Relaxed point defects in Si3N4 (P63/m)

Each is one defect in a periodic cell, named by the atoms that it adds and removes. Nearby atoms may have rearranged, and its site needn't be the most stable one. Unless it was free, the lattice is the bulk crystal's, which may come from another functional.

As in place of one Si atom (AsN48Si35, charge -2, atomic moments summing to 0.6 μB), loosely relaxed in HSE06:
84
Lattice="3.8028 -6.5866 5.8114 -7.6056 0 5.8114 -3.8028 -6.5866 -5.8114" pbc="T T T"
N -2.802 -8.717 -2.193
N -6.292 -6.401 -2.16
N -2.388 -4.583 -2.193
N -1.162 -11.005 -0.833
Si -3.576 -9.26 -0.729
N -5.178 -8.542 -0.735
N -9.006 -6.776 -0.729
N -1.448 -6.769 -0.726
Si -6.207 -5.425 -0.732
Si -1.585 -5.06 -0.732
N -4.786 -4.44 -0.743
N -1.38 -1.936 -0.733
N -7.596 -8.772 0.701
N -2.824 -8.72 0.722
Si -6.008 -8.095 0.722
Si -1.335 -7.775 0.729
Si -8.96 -7.722 0.734
N -6.177 -6.368 0.726
N -2.408 -4.583 0.721
Si -4 -3.91 0.703
N -3.817 -2.193 0.716
Si -2.238 -1.501 0.713
N 0.018 -8.66 0.753
As -0.03 -12.217 0.966
Si -2.522 -12.017 2.199
Si -5.44 -11.633 2.186
N -1.038 -11.163 2.209
N -3.855 -10.946 2.188
Si -3.598 -9.232 2.166
N -5.19 -8.538 2.183
N -8.9 -6.797 2.202
N -1.476 -6.767 2.183
Si -6.193 -5.43 2.186
Si 1.402 -5.411 2.175
Si -9.107 -5.064 2.202
Si -1.588 -5.059 2.18
N -7.537 -4.365 2.214
N -4.794 -4.415 2.159
N 0.001 -4.37 2.177
Si 0.209 -2.654 2.176
Si -7.39 -2.647 2.18
N -1.388 -1.948 2.167
Si -0.206 -10.53 3.566
N -7.601 -8.781 3.63
N -2.776 -8.766 3.622
N -0.021 -8.812 3.642
Si 1.561 -8.112 3.6
Si -1.376 -7.737 3.605
N -6.168 -6.369 3.641
N 1.306 -6.408 3.594
N -2.438 -4.594 3.628
Si -4.013 -3.895 3.613
N -6.585 -2.151 3.641
N -3.813 -2.188 3.605
Si -2.224 -1.518 3.632
Si -5.183 -1.138 3.634
N -6.239 -11.197 3.65
Si -7.86 -10.498 3.707
Si -6.022 -8.107 3.654
Si -8.966 -7.739 3.658
Si 1.326 -5.405 5.035
Si -5.353 -11.618 5.085
N -3.764 -10.956 5.075
Si -3.591 -9.237 5.079
N -5.158 -8.534 5.087
N -1.442 -6.793 5.074
Si -6.206 -5.411 5.094
Si -1.623 -5.065 5.081
N -7.598 -4.371 5.089
N -4.821 -4.367 5.06
N -0.063 -4.375 5.081
Si -7.399 -2.653 5.09
N -2.773 -8.753 6.536
Si -6.072 -8.102 6.541
Si -1.383 -7.725 6.533
N 1.269 -6.374 6.535
N -6.098 -6.324 6.531
N -2.46 -4.622 6.532
Si -4.031 -3.897 6.538
N -6.569 -2.161 6.539
N -6.075 -11.194 6.567
N -5.154 -8.533 7.992
N -1.43 -6.775 7.992
N -4.812 -4.376 7.987

As in place of one Si atom (AsN48Si35, charge -3), loosely relaxed in HSE06:
84
Lattice="3.8028 -6.5866 5.8114 -7.6056 0 5.8114 -3.8028 -6.5866 -5.8114" pbc="T T T"
N -2.782 -8.753 -2.181
N -6.175 -6.404 -2.193
N -2.478 -4.584 -2.221
N -8.819 -6.813 -0.759
Si -6.174 -5.419 -0.758
Si -1.633 -5.047 -0.761
N -1.05 -11.127 -0.725
Si -3.586 -9.236 -0.71
N -5.184 -8.558 -0.731
N -1.462 -6.759 -0.743
N -4.769 -4.425 -0.686
N -1.392 -1.97 -0.728
As 0.008 -12.327 0.463
N -7.575 -8.78 0.738
N -2.815 -8.705 0.714
N 0.013 -8.643 0.744
Si -1.339 -7.762 0.726
Si -8.938 -7.724 0.715
N -6.167 -6.377 0.724
N -2.408 -4.58 0.728
Si -4.002 -3.914 0.737
N -3.816 -2.198 0.75
Si -2.237 -1.506 0.719
Si -5.966 -8.113 0.761
N -3.904 -11.027 2.133
Si -2.44 -11.967 2.188
Si -5.46 -11.663 2.175
Si -3.424 -9.374 2.201
N -5.131 -8.589 2.194
N -8.985 -6.789 2.185
N -1.461 -6.758 2.185
Si -6.212 -5.437 2.179
Si 1.399 -5.417 2.173
Si -1.583 -5.057 2.174
Si -9.181 -5.039 2.173
N -7.574 -4.376 2.21
N -4.807 -4.42 2.19
N 0.007 -4.372 2.172
Si -7.399 -2.653 2.191
Si 0.226 -2.66 2.173
N -1.368 -1.961 2.16
N -1.491 -10.643 2.448
N -6.232 -11.214 3.643
Si -0.306 -10.439 3.578
N -7.602 -8.792 3.644
Si -5.988 -8.138 3.637
Si 1.564 -8.1 3.618
Si -8.969 -7.737 3.648
Si -1.394 -7.705 3.63
N -6.188 -6.387 3.634
N 1.327 -6.385 3.603
N -2.431 -4.602 3.631
Si -4.012 -3.91 3.634
N -6.574 -2.16 3.648
N -3.787 -2.211 3.597
Si -2.204 -1.518 3.627
Si -5.154 -1.161 3.625
Si -7.825 -10.518 3.731
N -0.018 -8.738 3.701
N -2.837 -8.637 3.678
N -3.738 -10.957 5.023
Si -5.323 -11.674 5.061
Si -3.598 -9.234 5.088
N -5.173 -8.549 5.105
N -1.422 -6.766 5.1
Si -6.229 -5.419 5.084
Si 1.306 -5.424 5.061
Si -1.617 -5.05 5.092
N -7.625 -4.375 5.07
N -4.839 -4.367 5.078
N -0.043 -4.359 5.064
Si -7.4 -2.654 5.088
N -6.051 -11.207 6.503
Si -6.075 -8.105 6.543
Si -1.385 -7.735 6.537
N 1.268 -6.385 6.521
N -6.096 -6.32 6.532
N -2.488 -4.642 6.528
N -6.545 -2.186 6.532
N -2.783 -8.758 6.55
Si -4.041 -3.895 6.56
N -5.16 -8.524 8.005
N -1.452 -6.805 7.992
N -4.819 -4.38 8.027
